Relaxed structures from a DFT study of N on O's site next to a vacancy of O in GeO2 (P42/mnm)

They can include metastable forms and reference structures, such as a clean host or a free molecule. Learned potentials proposed many of the starting structures, and made any amorphous part.

A periodic cell (Ge48NO94, charge +2, net moment 1 μB), relaxed in r2SCAN:
143
Lattice="0 8.8232 8.6103 8.8232 0 -8.6103 0 8.8232 -8.6103" pbc="T T T"
O 7.477 7.529 -14.358
O 7.968 5.284 -12.911
Ge 6.609 6.619 -12.9
O 5.281 7.976 -12.921
O 7.987 9.659 -12.888
Ge 6.626 11.02 -12.917
Ge 8.821 4.412 -11.475
O 7.472 7.473 -11.463
Ge 4.411 8.825 -11.484
O 5.77 10.17 -11.486
O 7.476 11.876 -11.486
Ge 8.821 13.235 -11.484
Ge 8.82 8.826 -11.401
O 7.954 5.244 -10.029
Ge 6.612 6.616 -10.035
O 5.256 7.968 -10.043
O 3.539 9.678 -10.048
O 7.963 9.684 -10.015
Ge 6.614 11.032 -10.041
O 5.272 12.374 -10.04
O 7.968 14.107 -10.048
O 7.511 2.987 -8.56
O 5.743 5.763 -8.606
O 3.027 7.493 -8.615
O 7.467 7.467 -8.603
Ge 4.41 8.833 -8.612
O 5.754 10.179 -8.608
O 3.052 11.868 -8.615
O 7.467 11.892 -8.608
Ge 4.413 13.233 -8.607
Ge 8.813 13.236 -8.612
O 5.778 14.594 -8.615
Ge 6.442 2.381 -7.175
O 5.2 3.623 -7.175
O 7.951 5.243 -7.175
O 3.536 5.287 -7.175
Ge 2.225 6.599 -7.175
Ge 6.607 6.624 -7.175
O 5.246 7.968 -7.175
N 0.742 8.081 -7.175
O 3.527 9.673 -7.175
O 7.966 9.681 -7.175
Ge 2.212 11.037 -7.175
Ge 6.615 11.031 -7.175
O 5.264 12.382 -7.175
O 7.974 14.119 -7.175
Ge 6.61 15.434 -7.175
O 5.836 1.312 -5.789
O 7.511 2.987 -5.789
O 3.06 3.08 -5.743
Ge 4.373 4.45 -5.714
O 1.33 5.796 -5.734
O 5.743 5.763 -5.743
O 3.027 7.493 -5.734
O 7.467 7.467 -5.746
Ge 4.41 8.833 -5.737
O 1.294 10.169 -5.748
O 5.754 10.179 -5.742
O 3.052 11.868 -5.735
O 7.467 11.892 -5.742
Ge 4.413 13.233 -5.742
Ge 8.813 13.236 -5.737
O 5.778 14.594 -5.735
Ge 0.093 8.73 -5.555
O 3.579 0.869 -4.32
O 5.274 3.549 -4.328
O 0.855 3.567 -4.306
O 7.954 5.244 -4.32
O 3.555 5.268 -4.286
Ge 2.232 6.591 -4.278
Ge 6.612 6.616 -4.314
O 5.256 7.969 -4.306
O 3.539 9.678 -4.301
O 7.962 9.684 -4.334
Ge 2.204 11.037 -4.29
Ge 6.614 11.032 -4.308
O 0.847 12.366 -4.31
O 5.272 12.374 -4.309
O 3.566 14.081 -4.311
Ge 2.216 15.431 -4.314
O 0.89 7.933 -4.194
O 3.066 3.064 -2.877
Ge 4.428 4.395 -2.858
O 1.36 5.747 -2.851
O 5.759 5.757 -2.877
O 3.076 7.463 -2.851
O 7.472 7.473 -2.886
Ge 4.411 8.825 -2.865
Ge 8.82 8.826 -2.948
O 1.35 10.174 -2.852
O 5.77 10.17 -2.863
O 3.066 11.887 -2.862
O 7.476 11.876 -2.863
Ge 4.428 13.219 -2.881
O 1.36 14.57 -2.888
O 5.759 14.581 -2.862
O 3.076 16.286 -2.888
O 7.987 9.659 -1.461
O 3.555 14.091 -1.453
Ge 2.232 15.415 -1.461
O 0.89 16.756 -1.545
Ge 2.204 2.214 -1.449
O 0.847 3.543 -1.429
O 3.566 5.258 -1.428
Ge 2.216 6.607 -1.425
Ge 6.609 6.619 -1.449
O 0.859 7.964 -1.402
O 5.281 7.976 -1.429
O 3.579 9.692 -1.419
Ge 2.207 11.035 -1.425
Ge 6.626 11.021 -1.432
O 0.855 12.39 -1.433
O 5.274 12.372 -1.411
O 1.294 1.346 0.009
Ge 0.019 4.419 0.007
O 1.356 5.758 0.005
O 3.065 7.467 0.005
O 7.477 7.529 0.009
Ge 0.002 8.821 0.022
Ge 4.404 8.804 0.007
O 1.356 10.179 0.007
O 3.06 11.903 0.004
Ge 4.373 13.273 -0.024
O 1.33 14.62 -0.005
O 5.836 10.135 0.05
O 0.874 3.558 1.436
O 3.56 5.263 1.436
Ge 2.21 6.613 1.436
O 5.265 7.949 1.436
O 0.86 7.963 1.436
O 3.58 9.695 1.436
Ge 2.199 11.039 1.436
O 0.855 12.4 1.436
Ge 0.002 8.821 2.85
Ge 0.019 4.419 2.865
O 1.356 5.758 2.866
O 3.065 7.467 2.866
Ge 4.404 8.804 2.865
O 1.356 10.179 2.864
O 0.859 7.964 4.273
Ge 2.207 11.035 4.296
O 1.35 10.174 5.724
Ge 0.093 8.73 8.427

A periodic cell (Ge48NO94, charge +1), relaxed in r2SCAN:
143
Lattice="0 8.8232 8.6103 8.8232 0 -8.6103 0 8.8232 -8.6103" pbc="T T T"
O 7.513 7.443 -14.336
Ge 8.686 8.96 -14.229
O 7.974 5.267 -12.919
O 5.273 7.963 -12.907
O 7.925 9.721 -12.816
O 7.471 7.472 -11.468
Ge 4.413 8.82 -11.475
O 5.746 10.183 -11.461
O 7.463 11.9 -11.461
O 7.971 5.264 -10.049
Ge 6.618 6.613 -10.04
O 5.246 7.952 -10.028
O 3.556 9.672 -10.041
O 7.965 9.682 -10.024
Ge 6.607 11.04 -10.039
O 5.255 12.391 -10.042
O 7.974 14.09 -10.041
O 7.481 3.049 -8.632
O 5.769 5.744 -8.608
O 2.992 7.508 -8.556
O 7.468 7.47 -8.605
Ge 4.419 8.843 -8.603
Ge 8.819 8.827 -8.596
O 1.38 10.133 -8.624
O 5.762 10.177 -8.606
O 7.469 11.884 -8.606
Ge 8.803 13.227 -8.603
O 7.513 16.267 -8.624
N 8.059 0.764 -7.175
Ge 6.693 2.13 -7.175
O 5.311 3.512 -7.175
O 3.631 5.192 -7.175
O 7.971 5.256 -7.175
Ge 2.388 6.435 -7.175
Ge 6.628 6.604 -7.175
O 5.248 7.95 -7.175
O 3.566 9.7 -7.175
O 7.962 9.684 -7.175
Ge 2.194 11.032 -7.175
Ge 6.611 11.035 -7.175
O 5.265 12.381 -7.175
O 7.947 14.08 -7.175
Ge 6.614 15.452 -7.175
O 1.315 5.831 -5.794
O 2.992 7.508 -5.794
Ge 8.819 8.827 -5.753
O 5.774 1.343 -5.718
O 7.481 3.049 -5.718
O 3.08 3.054 -5.742
Ge 4.47 4.353 -5.726
O 5.769 5.744 -5.742
O 7.468 7.47 -5.745
Ge 4.419 8.843 -5.747
O 1.38 10.133 -5.725
O 5.762 10.177 -5.743
O 3.053 11.888 -5.739
O 7.469 11.884 -5.743
Ge 4.408 13.238 -5.743
Ge 8.803 13.227 -5.747
O 5.758 14.593 -5.739
O 3.559 0.852 -4.301
Ge 2.21 2.205 -4.31
Ge 6.587 2.236 -4.281
O 0.871 3.577 -4.322
O 5.265 3.558 -4.278
O 3.549 5.274 -4.337
O 7.971 5.264 -4.301
Ge 2.185 6.638 -4.316
Ge 6.618 6.613 -4.31
O 0.821 8.002 -4.317
O 5.246 7.952 -4.322
O 3.556 9.672 -4.308
O 7.964 9.682 -4.326
Ge 2.219 11.028 -4.299
Ge 6.607 11.04 -4.311
O 0.86 12.374 -4.297
O 5.255 12.391 -4.307
O 3.545 14.101 -4.304
Ge 6.619 15.428 -4.299
O 3.062 3.066 -2.875
Ge 0.003 4.41 -2.875
Ge 4.387 4.436 -2.863
O 1.341 5.778 -2.884
O 5.757 5.761 -2.875
O 3.045 7.482 -2.884
O 7.471 7.472 -2.881
Ge 4.413 8.82 -2.875
O 1.351 10.175 -2.858
O 5.746 10.183 -2.889
O 3.062 11.89 -2.864
O 7.463 11.9 -2.889
Ge 0.003 13.233 -2.864
Ge 4.387 13.259 -2.876
O 1.341 14.601 -2.855
O 5.757 14.584 -2.864
O 3.045 16.305 -2.855
Ge 0.003 8.82 -2.82
O 7.925 9.721 -1.534
Ge 6.587 11.059 -1.459
O 5.265 12.381 -1.462
Ge 2.219 2.204 -1.441
O 0.86 3.55 -1.443
O 3.545 5.278 -1.435
Ge 2.204 6.619 -1.434
Ge 6.619 6.604 -1.441
O 0.857 7.966 -1.417
O 5.273 7.963 -1.443
O 3.559 9.676 -1.438
Ge 2.21 11.029 -1.429
O 0.871 12.4 -1.418
O 3.549 14.098 -1.402
Ge 2.185 15.462 -1.424
O 0.821 16.826 -1.422
Ge 8.686 8.96 -0.121
O 3.053 3.065 0
Ge 0.001 4.406 -0.005
Ge 4.408 4.415 0.004
O 1.35 5.759 0
O 5.758 5.77 0
O 3.064 7.473 0
Ge 4.417 8.822 -0.005
O 1.353 10.178 0.005
O 5.774 10.166 -0.022
O 3.08 11.877 0.003
Ge 4.47 13.176 -0.013
O 1.315 14.654 0.055
O 0.847 3.54 1.436
O 3.554 5.269 1.435
Ge 2.207 6.616 1.436
O 0.854 7.969 1.436
O 5.283 7.976 1.436
O 3.568 9.675 1.436
Ge 2.219 11.019 1.436
O 0.873 12.398 1.436
Ge 0.001 4.406 2.876
O 1.35 5.759 2.871
O 3.064 7.473 2.871
Ge 4.417 8.822 2.876
O 1.353 10.178 2.866
Ge 2.204 6.619 4.305
O 0.857 7.966 4.288
Ge 0.003 8.82 5.691
O 1.351 10.175 5.729

A periodic cell (Ge48NO94, charge -1), relaxed in r2SCAN:
143
Lattice="0 8.8232 8.6103 8.8232 0 -8.6103 0 8.8232 -8.6103" pbc="T T T"
O 7.453 7.509 -14.331
Ge 8.817 8.823 -14.35
O 7.965 5.277 -12.908
Ge 6.617 6.618 -12.917
O 7.977 9.692 -12.911
O 7.479 7.474 -11.484
Ge 4.377 8.797 -11.477
O 5.756 10.167 -11.498
O 7.479 11.883 -11.467
O 5.294 7.987 -10.056
O 3.572 9.711 -10.058
Ge 6.589 10.994 -10.068
O 5.264 12.371 -10.05
O 7.973 5.272 -10.049
Ge 6.619 6.624 -10.048
O 7.96 9.665 -10.049
O 7.975 14.11 -10.045
O 7.475 3.067 -8.611
Ge 4.433 4.397 -8.61
O 5.772 5.765 -8.61
O 7.482 7.471 -8.611
O 3.136 7.553 -8.603
Ge 4.431 8.845 -8.609
O 5.751 10.166 -8.608
O 7.438 11.809 -8.626
Ge 8.672 13.144 -8.579
Ge 2.163 6.586 -7.273
O 7.966 0.877 -7.173
Ge 6.62 2.204 -7.174
O 5.284 3.549 -7.172
O 3.568 5.243 -7.194
O 7.971 5.271 -7.174
Ge 6.618 6.625 -7.174
O 0.83 7.983 -7.191
O 5.299 7.987 -7.164
O 3.573 9.714 -7.164
O 7.962 9.668 -7.173
Ge 2.212 11.034 -7.173
Ge 6.594 11.006 -7.152
O 5.268 12.38 -7.175
N 8.047 14.141 -7.214
Ge 6.688 15.393 -7.185
O 3.055 7.472 -5.783
Ge 8.82 13.285 -5.782
O 5.765 1.349 -5.737
O 3.075 3.051 -5.738
O 7.477 3.065 -5.738
Ge 4.412 4.409 -5.743
O 1.395 5.756 -5.732
O 5.763 5.764 -5.744
O 7.483 7.468 -5.734
Ge 4.388 8.805 -5.745
O 1.35 10.179 -5.74
O 5.748 10.163 -5.725
O 3.057 11.899 -5.731
O 7.471 11.861 -5.743
Ge 4.418 13.246 -5.734
O 5.754 14.59 -5.73
Ge 6.624 2.209 -4.307
O 5.276 3.558 -4.307
O 3.574 5.272 -4.309
O 7.961 5.266 -4.303
Ge 2.224 6.627 -4.333
Ge 6.614 6.618 -4.306
O 0.865 7.979 -4.308
O 5.257 7.963 -4.305
O 3.543 9.678 -4.302
O 7.969 9.675 -4.303
Ge 2.202 11.034 -4.302
Ge 6.623 11.032 -4.306
O 0.851 12.379 -4.296
O 5.264 12.379 -4.3
O 3.554 14.092 -4.292
Ge 2.208 15.443 -4.268
O 5.253 16.78 -4.295
O 3.056 3.072 -2.88
Ge 0.006 4.419 -2.887
Ge 4.413 4.411 -2.874
O 1.359 5.767 -2.882
O 5.764 5.761 -2.871
O 3.062 7.474 -2.878
O 7.466 7.479 -2.875
Ge 0.002 8.82 -2.872
Ge 4.406 8.829 -2.872
O 1.338 10.192 -2.856
O 5.761 10.175 -2.874
O 3.055 11.888 -2.862
O 7.475 11.889 -2.875
Ge 4.414 13.238 -2.865
Ge 0.005 13.252 -2.858
O 1.34 14.577 -2.859
O 5.761 14.589 -2.864
O 3.039 16.276 -2.817
Ge 2.21 2.211 -1.438
O 0.858 3.562 -1.442
O 3.552 5.264 -1.442
Ge 2.206 6.614 -1.443
Ge 6.607 6.632 -1.437
O 0.859 7.966 -1.438
O 5.255 7.97 -1.446
O 3.554 9.674 -1.433
O 7.967 9.707 -1.444
Ge 2.213 11.029 -1.424
Ge 6.621 11.033 -1.439
O 0.87 12.436 -1.38
O 5.284 12.373 -1.438
O 3.569 14.065 -1.416
O 0.831 16.807 -1.42
Ge 2.162 15.398 -1.311
O 1.352 1.363 0
O 3.062 3.073 -0.001
Ge 0.001 4.415 -0.004
Ge 4.415 4.42 -0.003
O 1.352 5.762 0.001
O 5.739 5.772 -0.023
O 3.06 7.468 0
O 7.43 7.532 -0.029
Ge 0.002 8.819 0
Ge 4.422 8.811 0.008
Ge 8.802 8.844 -0.004
O 1.349 10.164 -0.005
O 5.764 10.173 -0.002
O 3.093 11.856 -0.002
O 0.858 3.562 1.436
O 3.556 5.267 1.438
Ge 2.209 6.615 1.445
O 0.859 7.965 1.437
O 5.272 7.953 1.438
O 3.555 9.669 1.438
Ge 2.211 11.026 1.433
O 0.906 12.363 1.407
Ge 0.003 4.418 2.874
O 1.351 5.763 2.883
O 3.058 7.467 2.884
Ge 0.005 8.821 2.874
Ge 4.42 8.808 2.869
O 1.352 10.167 2.869
O 0.858 7.968 4.314
O 3.546 9.668 4.304
Ge 2.198 11.036 4.3
O 0.848 12.386 4.283
Ge 0 8.826 5.743
O 1.35 10.179 5.739
